Relaxed structures: Fm-3m ZrO2(110) on F-43m NbFeSb(110)

4 cells of ZrO2(110) on 3 of NbFeSb(110), with [1-10] along [1-1-2]; the film is strained by +0.7% and +0.7% in the plane and −0.4% along its normal. The learned potential PET-MAD placed the film on the substrate, for up to three pairs of terminations. DFT then relaxed up to 6 Å on each side of the interface, with the rest of the substrate held and the rest of the film rigid, and the same atoms of each slab alone.

The interface (33 Fe, 33 Nb, 88 O, 33 Sb and 44 Zr atoms), relaxed in r2SCAN+rVV10:
231
Lattice="4.1792 5.9102 0 -8.3583 5.9102 0 0 0 56" pbc="T T F"
Sb -4.182 3.039 7.218
Sb -0.003 3.039 7.218
Sb -4.182 8.949 7.218
Nb -0.002 0.054 7.51
Nb -4.181 5.965 7.51
Nb -0.002 5.965 7.51
Fe -2.087 1.48 7.572
Fe -6.266 7.39 7.572
Fe -2.087 7.39 7.572
Nb -2.089 2.962 9.412
Nb 2.09 2.962 9.412
Nb -2.089 8.872 9.412
Fe -4.179 4.489 9.478
Fe 0 4.489 9.478
Sb -6.269 5.913 9.548
Sb -2.09 5.913 9.548
Sb 2.09 5.913 9.548
Fe -4.179 10.399 9.478
Sb -4.18 2.97 11.549
Sb -0.001 2.97 11.549
Sb -4.18 8.88 11.549
Nb 0.001 0.015 11.608
Fe -2.09 1.488 11.616
Nb -4.178 5.925 11.608
Nb 0.001 5.925 11.608
Fe -6.269 7.399 11.616
Fe -2.09 7.399 11.616
Nb -2.09 2.955 13.671
Nb 2.09 2.955 13.671
Fe -4.179 4.433 13.671
Fe 0 4.433 13.671
Sb -6.269 5.91 13.671
Sb -2.09 5.91 13.671
Sb 2.09 5.91 13.671
Nb -2.09 8.865 13.671
Fe -4.179 10.343 13.671
Nb 0 0 15.761
Fe -2.09 1.478 15.761
Sb -4.179 2.955 15.761
Sb 0 2.955 15.761
Nb -4.179 5.91 15.761
Nb 0 5.91 15.761
Fe -6.269 7.388 15.761
Fe -2.09 7.388 15.761
Sb -4.179 8.865 15.761
Nb -2.09 2.955 17.851
Nb 2.09 2.955 17.851
Fe -4.179 4.433 17.851
Fe 0 4.433 17.851
Sb -6.269 5.91 17.851
Sb -2.09 5.91 17.851
Sb 2.09 5.91 17.851
Nb -2.09 8.865 17.851
Fe -4.179 10.343 17.851
Nb 0 0 19.94
Fe -2.09 1.478 19.94
Sb -4.179 2.955 19.94
Sb 0 2.955 19.94
Nb -4.179 5.91 19.94
Nb 0 5.91 19.94
Fe -6.269 7.388 19.94
Fe -2.09 7.388 19.94
Sb -4.179 8.865 19.94
Nb -2.09 2.955 22.03
Nb 2.09 2.955 22.03
Fe -4.179 4.433 22.03
Fe 0 4.433 22.03
Sb -6.269 5.91 22.03
Sb -2.09 5.91 22.03
Sb 2.09 5.91 22.03
Nb -2.09 8.865 22.03
Fe -4.179 10.343 22.03
Sb -4.167 2.952 24.121
Sb -0.014 2.962 24.124
Nb -4.183 5.907 24.094
Nb 0.024 5.914 24.147
Nb 4.159 5.916 24.132
Fe -6.263 7.399 24.088
Fe -2.09 7.383 24.116
Sb -4.173 8.867 24.091
Fe 2.082 7.382 24.175
Nb 2.109 2.989 26.143
Sb -6.247 5.891 26.142
Fe -4.162 10.367 26.149
Fe -4.189 4.401 26.239
Fe -0.022 4.46 26.242
Sb -2.131 5.895 26.169
Nb -2.094 8.856 26.172
Nb -2.083 2.939 26.272
Sb 2.097 5.927 26.349
Fe -6.199 7.376 28.104
Sb -0.074 8.76 28.237
Sb -4.152 8.877 28.183
Sb 0.093 2.946 28.297
Fe -2.09 7.272 28.26
Nb -0.147 5.741 28.402
Nb -4.288 5.856 28.421
Nb -8.185 6.002 28.353
Fe -2.059 1.472 28.504
O -2.242 5.626 29.323
O -7.798 5.91 30.339
O -5.034 5.406 30.382
O -1.663 1.845 30.598
Zr -1.767 4.14 30.654
O 0.005 5.338 30.682
Zr -6.042 7.197 30.671
Zr 0.486 7.348 30.835
O -4.004 7.929 30.948
O 2.201 3.555 30.951
Zr -4.206 9.987 30.966
O -3.588 3.422 31.261
Zr -4.93 4.463 32.336
O 1.147 1.771 32.416
O -2.607 5.344 32.375
O -0.953 7.744 32.414
O -2.738 9.665 32.404
O -0.756 3.558 32.48
Zr 1.183 4.427 32.482
Zr -0.895 1.449 32.63
O 3.375 5.157 32.578
O 1.3 6.531 32.613
Zr -3.005 7.387 32.629
O -4.975 6.449 32.774
O 2.038 3.659 34.234
O -4.111 3.753 34.186
O -2.032 2.271 34.285
Zr -1.981 4.471 34.292
O 0.004 5.227 34.311
Zr -6.189 7.335 34.298
Zr 0.058 7.365 34.302
O -4.101 8.254 34.257
O 0.04 0.786 34.401
O -6.3 5.196 34.44
O -2.047 6.683 34.44
Zr -4.024 10.392 34.384
Zr -0.95 1.473 36.107
O 1.137 2.214 36.108
O -0.947 3.687 36.108
Zr -5.129 4.428 36.107
Zr 1.14 4.428 36.107
O -3.042 5.169 36.108
O 3.227 5.169 36.108
O -5.126 6.643 36.108
O 1.143 6.643 36.108
Zr -3.039 7.383 36.107
O -0.952 8.124 36.108
O -3.036 9.598 36.108
O 0.098 0.732 37.896
O -1.997 2.214 37.897
O -4.081 3.687 37.896
O 2.188 3.687 37.896
Zr -1.994 4.428 37.896
O -6.176 5.169 37.897
O 0.093 5.169 37.897
O -1.991 6.643 37.896
Zr -6.174 7.383 37.896
Zr 0.095 7.383 37.896
O -4.087 8.124 37.897
Zr -4.084 10.338 37.896
Zr -0.95 1.473 39.684
O 1.137 2.214 39.685
O -0.947 3.687 39.685
Zr -5.129 4.428 39.684
Zr 1.14 4.428 39.684
O -3.042 5.169 39.685
O 3.227 5.169 39.685
O -5.126 6.643 39.685
O 1.143 6.643 39.685
Zr -3.039 7.383 39.684
O -0.952 8.124 39.685
O -3.036 9.598 39.685
O 0.098 0.732 41.473
O -1.997 2.214 41.474
O -4.081 3.687 41.473
O 2.188 3.687 41.473
Zr -1.994 4.428 41.473
O -6.176 5.169 41.474
O 0.093 5.169 41.474
O -1.991 6.643 41.473
Zr -6.174 7.383 41.473
Zr 0.095 7.383 41.473
O -4.087 8.124 41.474
Zr -4.084 10.338 41.473
Zr -0.95 1.473 43.262
O 1.137 2.214 43.262
O -0.947 3.687 43.262
Zr -5.129 4.428 43.262
Zr 1.14 4.428 43.262
O -3.042 5.169 43.262
O 3.227 5.169 43.262
O -5.126 6.643 43.262
O 1.143 6.643 43.262
Zr -3.039 7.383 43.262
O -0.952 8.124 43.262
O -3.036 9.598 43.262
Zr -1.97 4.408 44.942
Zr -6.149 7.363 44.942
Zr 0.12 7.363 44.942
Zr -4.059 10.318 44.942
O 0.357 0.548 44.983
O -3.822 3.503 44.983
O 2.446 3.503 44.983
O -1.733 6.458 44.983
O -1.751 2.042 45.115
O -5.93 4.997 45.115
O 0.339 4.997 45.115
O -3.84 7.952 45.115
O 0.788 2.461 46.931
O -1.274 3.918 46.89
O -3.392 5.416 46.931
O 2.877 5.416 46.931
O -5.453 6.873 46.89
O 0.816 6.873 46.89
O -1.302 8.371 46.931
O -3.363 9.828 46.89
Zr -1.206 1.655 47.164
Zr -5.386 4.61 47.164
Zr 0.883 4.61 47.164
Zr -3.296 7.565 47.164
Zr -2.29 4.634 48.454
Zr -6.47 7.589 48.454
Zr -0.201 7.589 48.454
Zr -4.38 10.544 48.454
O -2.257 2.399 48.73
O -6.436 5.354 48.73
O -0.168 5.354 48.73
O -4.347 8.309 48.73
O -0.064 0.846 48.779
O -4.243 3.801 48.779
O 2.026 3.801 48.779
O -2.153 6.756 48.779

The strained slab of Fm-3m ZrO2(110) alone (88 O and 44 Zr atoms), relaxed in r2SCAN+rVV10:
132
Lattice="4.1792 5.9102 0 -8.3583 5.9102 0 0 0 32" pbc="T T F"
O -0.035 0.848 6.926
O -4.214 3.802 6.927
O 2.055 3.802 6.927
O -2.125 6.758 6.926
O -2.224 2.395 6.974
O -6.403 5.349 6.974
O -0.134 5.35 6.974
O -4.314 8.306 6.974
Zr -2.243 4.625 7.24
Zr -6.423 7.58 7.24
Zr -0.154 7.58 7.24
Zr -4.333 10.535 7.24
Zr -1.161 1.644 8.536
Zr -5.34 4.599 8.536
Zr 0.929 4.599 8.536
Zr -3.251 7.554 8.536
O 0.853 2.435 8.783
O -1.207 3.892 8.792
O -3.326 5.391 8.782
O 2.943 5.391 8.782
O -5.386 6.847 8.791
O 0.882 6.847 8.791
O -1.236 8.346 8.782
O -3.297 9.803 8.792
O -1.737 2.051 10.575
O -5.916 5.006 10.575
O 0.353 5.006 10.575
O -3.827 7.961 10.575
O 0.37 0.56 10.698
O -3.809 3.515 10.698
O 2.46 3.516 10.698
Zr -1.947 4.415 10.728
O -1.72 6.471 10.698
Zr -6.126 7.37 10.728
Zr 0.143 7.37 10.728
Zr -4.037 10.325 10.728
Zr -0.927 1.477 12.422
O 1.16 2.218 12.422
O -0.924 3.692 12.422
Zr -5.106 4.432 12.422
Zr 1.163 4.432 12.422
O -3.019 5.173 12.422
O 3.25 5.173 12.422
O -5.103 6.647 12.422
O 1.166 6.647 12.422
Zr -3.016 7.388 12.422
O -0.929 8.129 12.422
O -3.014 9.602 12.422
O 0.121 0.737 14.21
O -1.974 2.218 14.211
O -4.058 3.692 14.21
O 2.21 3.692 14.21
Zr -1.972 4.432 14.21
O -6.153 5.173 14.211
O 0.116 5.173 14.211
O -1.969 6.647 14.21
Zr -6.151 7.388 14.21
Zr 0.118 7.388 14.21
O -4.064 8.129 14.211
Zr -4.061 10.343 14.21
Zr -0.927 1.477 15.999
O 1.16 2.218 15.999
O -0.924 3.692 15.999
Zr -5.106 4.432 15.999
Zr 1.163 4.432 15.999
O -3.019 5.173 15.999
O 3.25 5.173 15.999
O -5.103 6.647 15.999
O 1.166 6.647 15.999
Zr -3.016 7.388 15.999
O -0.929 8.129 15.999
O -3.014 9.602 15.999
O 0.121 0.737 17.788
O -1.974 2.218 17.788
O -4.058 3.692 17.788
O 2.21 3.692 17.788
Zr -1.972 4.432 17.787
O -6.153 5.173 17.788
O 0.116 5.173 17.788
O -1.969 6.647 17.788
Zr -6.151 7.388 17.787
Zr 0.118 7.388 17.787
O -4.064 8.129 17.788
Zr -4.061 10.343 17.787
Zr -0.927 1.477 19.576
O 1.16 2.218 19.577
O -0.924 3.692 19.576
Zr -5.106 4.432 19.576
Zr 1.163 4.432 19.576
O -3.019 5.173 19.577
O 3.25 5.173 19.577
O -5.103 6.647 19.576
O 1.166 6.647 19.576
Zr -3.016 7.388 19.576
O -0.929 8.129 19.577
O -3.014 9.602 19.576
O 0.379 0.552 21.297
O -3.8 3.507 21.297
O 2.469 3.507 21.297
Zr -1.947 4.412 21.256
O -1.71 6.462 21.297
Zr -6.126 7.367 21.256
Zr 0.143 7.367 21.256
Zr -4.036 10.322 21.256
O -1.728 2.046 21.429
O -5.907 5.001 21.429
O 0.362 5.001 21.429
O -3.818 7.956 21.429
O 0.81 2.465 23.245
O -1.251 3.922 23.205
O -3.369 5.42 23.245
O 2.9 5.42 23.245
O -5.43 6.877 23.205
O 0.839 6.877 23.205
O -1.279 8.375 23.245
O -3.34 9.833 23.205
Zr -1.184 1.659 23.479
Zr -5.363 4.614 23.479
Zr 0.906 4.614 23.479
Zr -3.273 7.569 23.479
Zr -2.268 4.638 24.769
Zr -6.447 7.594 24.769
Zr -0.178 7.593 24.769
Zr -4.357 10.549 24.769
O -2.234 2.403 25.045
O -6.413 5.358 25.045
O -0.145 5.358 25.045
O -4.324 8.313 25.045
O -0.041 0.85 25.093
O -4.22 3.805 25.093
O 2.049 3.805 25.093
O -2.131 6.76 25.093
